Relaxed structures from a DFT study of gaseous InMeI2; name: diiodo(methyl)indium

They can include metastable forms and fragments. An ion may have rearranged or come apart. Learned potentials proposed many of the starting structures.

The neutral form of InMeI2 (1 C, 3 H, 2 I and 1 In atoms, singlet), relaxed in ωB97X-D3(BJ):
7
pbc="F F F"
In -0.704 0.628 0.19
C 0.859 -0.747 -0.242
H 1.803 -0.217 -0.36
H 0.619 -1.293 -1.154
H 0.941 -1.459 0.581
I -3.234 -0.033 0.125
I -0.284 3.12 0.861

The cation of InMeI2 (1 C, 3 H, 2 I and 1 In atoms, charge +1, doublet), relaxed in ωB97X-D3(BJ):
7
pbc="F F F"
In -0.54 0.485 0.15
C 1.002 -0.872 -0.281
H 1.953 -0.343 -0.25
H 0.821 -1.283 -1.273
H 0.977 -1.665 0.466
I -3.176 0.63 0.518
I -1.037 3.049 0.668

The anion of InMeI2 (1 C, 3 H, 2 I and 1 In atoms, charge -1, doublet), relaxed in ωB97X-D3(BJ):
7
pbc="F F F"
In -0.704 0.855 -0.628
C 0.814 -0.685 -0.23
H 1.815 -0.276 -0.379
H 0.664 -1.547 -0.884
H 0.699 -0.996 0.812
I -3.122 -0.275 0.157
I -0.166 2.925 1.152
